Relaxed structures from a DFT study of the aqueous equilibrium [Mn(H2O)6]³⁺ ⇌ [Mn(OH)(H2O)5]²⁺ + H⁺

They can include metastable forms and fragments. Learned potentials proposed many of the starting structures.

A dissolved species (12 H, 1 Mn and 6 O atoms, charge +3, quintet), relaxed in B3LYP-D4 in a continuum of water:
19
pbc="F F F"
Mn -0.05 0.065 0.078
O 0.604 0.159 1.932
O -0.349 2 0.139
O -2.039 -0.254 0.853
O 1.942 0.406 -0.674
O -0.777 -0.023 -1.738
O 0.278 -1.869 0.095
H 1.172 -0.573 2.241
H 1.021 0.994 2.217
H -1.276 2.305 0.096
H 0.174 2.551 -0.476
H -2.13 -0.659 1.732
H -2.69 -0.693 0.28
H 2.695 0.132 -0.123
H 2.15 0.124 -1.581
H -0.506 -0.784 -2.287
H -0.691 0.779 -2.288
H 0.97 -2.205 -0.507
H -0.499 -2.455 0.011

A dissolved species (12 H, 1 Mn and 6 O atoms, charge +3, quintet), relaxed in B3LYP-D4 in a continuum of water:
19
pbc="F F F"
Mn 0.022 0.005 0.051
O 0.706 0.121 1.893
O -0.398 1.916 0.141
O -1.921 -0.505 0.841
O 1.971 0.519 -0.72
O -0.657 -0.111 -1.784
O 0.471 -1.903 0.035
H 1.311 -0.585 2.19
H 1.092 0.975 2.168
H -1.341 2.165 0.177
H 0.04 2.498 -0.51
H -2.713 -0.306 0.312
H -2.126 -0.238 1.753
H 2.749 0.365 -0.157
H 2.211 0.214 -1.611
H -1.305 0.565 -2.063
H -0.994 -0.978 -2.079
H 1.157 -2.189 -0.6
H -0.277 -2.527 -0.039

A dissolved species (12 H, 1 Mn and 6 O atoms, charge +3, quintet), relaxed in B3LYP-D4 in a continuum of water:
19
pbc="F F F"
Mn 0.046 -0.036 0.013
O -1.631 1.244 -0.444
O 0.639 -0.01 -1.86
O -1.045 -1.628 -0.32
O 1.73 -1.314 0.469
O 1.137 1.556 0.344
O -0.478 -0.119 1.904
H 0.895 0.857 -2.231
H -1.352 -0.507 2.102
H 2.51 -1.263 -0.108
H 0.673 2.367 0.628
H -0.576 -2.439 -0.595
H -2.402 1.212 0.147
H -0.398 0.703 2.425
H 0.07 -0.453 -2.518
H -1.982 1.244 -1.35
H -1.819 -1.52 -0.907
H 2.064 -1.337 1.381
H 1.918 1.444 0.92

A dissolved species with 12 outer waters (36 H, 1 Mn and 18 O atoms, charge +3, quintet), relaxed in B3LYP-D4 in a continuum of water:
55
pbc="F F F"
Mn -0.145 -0.04 0.496
O 0.669 0.002 2.242
O -0.766 2.126 0.839
O -1.814 -0.632 1.295
O 1.526 0.538 -0.396
O -1.056 0.027 -1.212
O 0.513 -2.121 0.289
H 1.545 -0.442 2.527
H 0.418 0.745 2.857
H -1.66 2.328 0.465
H -0.151 2.711 0.339
H -2.664 -0.347 0.816
H -1.952 -0.44 2.279
H 2.39 0.291 0.054
H 1.604 0.158 -1.326
H -1.037 0.901 -1.715
H -0.919 -0.718 -1.876
H 1.389 -2.278 -0.136
H -0.109 -2.75 -0.144
O -0.638 -1.896 -2.931
H -0.825 -2.71 -2.401
H -1.226 -1.923 -3.701
O -0.433 2.026 3.539
H -0.626 2.37 2.636
H -0.005 2.74 4.035
O 2.953 -2.42 -0.983
H 2.697 -1.924 -1.794
H 3.324 -3.266 -1.275
O -1.082 2.357 -2.423
H -0.293 2.827 -2.06
H -1.014 2.397 -3.389
O 1.811 -0.671 -2.733
H 2.138 -0.22 -3.526
H 0.969 -1.119 -2.983
O -4.016 0.165 0.165
H -3.78 1.061 -0.177
H -4.26 -0.355 -0.616
O -1.116 -3.86 -1.106
H -0.785 -4.767 -1.201
H -2.046 -3.952 -0.841
O 1.005 3.267 -0.921
H 1.545 2.46 -0.811
H 1.618 4.019 -0.917
O -3.075 2.622 -0.548
H -3.577 3.449 -0.489
H -2.543 2.674 -1.374
O 3.828 -0.387 0.532
H 3.745 -1.198 -0.031
H 4.661 0.043 0.286
O 2.892 -1.025 2.974
H 2.85 -1.989 3.076
H 3.408 -0.865 2.145
O -2.265 -0.026 3.798
H -1.657 0.737 3.92
H -1.962 -0.698 4.429

A dissolved species with 12 outer waters (36 H, 1 Mn and 18 O atoms, charge +3, quintet), relaxed in B3LYP-D4 in a continuum of water:
55
pbc="F F F"
Mn -0.347 0.262 0.636
O 0.301 0.656 2.462
O -0.722 2.145 0.411
O -2.418 -0.094 1.454
O 1.687 0.772 -0.084
O -1.079 -0.21 -1.102
O 0.107 -1.601 0.915
H 0.899 -0.063 2.822
H 0.875 1.482 2.447
H -1.566 2.555 0.805
H -0.564 2.531 -0.503
H -3.118 0.354 0.907
H -2.541 0.23 2.361
H 2.404 0.142 0.176
H 1.779 0.957 -1.051
H -1.651 0.451 -1.597
H -0.451 -0.649 -1.759
H 0.768 -2.025 0.268
H -0.7 -2.201 0.995
O 0.665 -1.306 -2.716
H 1.195 -1.854 -2.08
H 0.365 -1.901 -3.42
O -2.58 1.561 -2.337
H -2.849 1.351 -3.244
H -1.889 2.263 -2.401
O 2.038 2.603 2.041
H 2.087 2.226 1.136
H 1.684 3.498 1.925
O 2.222 -5.279 -0.54
H 2.258 -5.71 -1.409
H 1.497 -5.726 -0.075
O -0.32 3.026 -2.037
H 0.413 2.468 -2.399
H -0.071 3.95 -2.189
O 3.481 -1.018 0.89
H 3.124 -1.105 1.804
H 4.427 -0.827 0.979
O -2.155 -2.863 1.275
H -2.563 -1.974 1.353
H -2.549 -3.259 0.482
O 2.081 -1.158 3.3
H 1.723 -2.049 3.449
H 2.531 -0.924 4.128
O -4.148 1.281 -0.091
H -5.072 1.037 -0.255
H -3.722 1.399 -0.972
O 1.616 1.248 -2.759
H 1.329 0.328 -2.969
H 2.399 1.426 -3.302
O -2.883 3.172 1.398
H -3.543 2.639 0.897
H -3.023 4.092 1.124
O 1.893 -2.583 -0.682
H 2.02 -3.564 -0.635
H 2.66 -2.163 -0.23

A dissolved species with 12 outer waters (36 H, 1 Mn and 18 O atoms, charge +3, quintet), relaxed in B3LYP-D4 in a continuum of water:
55
pbc="F F F"
Mn 0.385 0.456 -0.22
O 1.317 0.693 1.484
O 0.223 2.425 -0.459
O -1.446 0.665 0.917
O 2.398 0.466 -1.25
O -0.457 0.241 -1.94
O 0.552 -1.466 0.019
H 2.303 0.539 1.46
H 1.124 1.52 2.016
H -0.633 2.651 -0.897
H 0.966 2.824 -1.021
H -2.311 0.631 0.441
H -1.571 0.187 1.774
H 3.114 0.257 -0.612
H 2.5 -0.146 -2.02
H -1.116 0.968 -2.129
H -0.889 -0.664 -2.207
H 0.744 -2.049 -0.782
H -0.175 -1.917 0.557
O 2.616 -1.215 -3.4
H 2.222 -0.849 -4.209
H 3.521 -1.462 -3.648
O -3.75 0.479 -0.526
H -4.576 0.669 -0.057
H -3.693 -0.506 -0.596
O -1.732 -0.68 3.265
H -2.598 -0.612 3.694
H -1.081 -0.25 3.882
O -1.488 -1.959 -2.652
H -0.723 -2.557 -2.512
H -2.141 -2.174 -1.941
O -3.234 -2.212 -0.573
H -3.936 -2.879 -0.558
H -2.647 -2.413 0.196
O 3.896 0.172 1.066
H 4.572 0.832 1.289
H 4.236 -0.672 1.403
O -2.145 2.273 -1.873
H -2.883 1.759 -1.469
H -2.516 2.766 -2.62
O -1.361 -2.596 1.407
H -1.177 -3.487 1.743
H -1.491 -2.015 2.199
O 0.016 0.647 4.831
H 0.301 1.406 4.277
H 0.831 0.161 5.033
O 2.25 3.128 -1.93
H 2.907 3.703 -1.507
H 2.577 2.209 -1.799
O 1.016 -2.978 -2.072
H 1.42 -3.845 -1.912
H 1.652 -2.464 -2.627
O 0.713 2.722 3.051
H 1.422 3.345 3.279
H -0.025 3.272 2.74
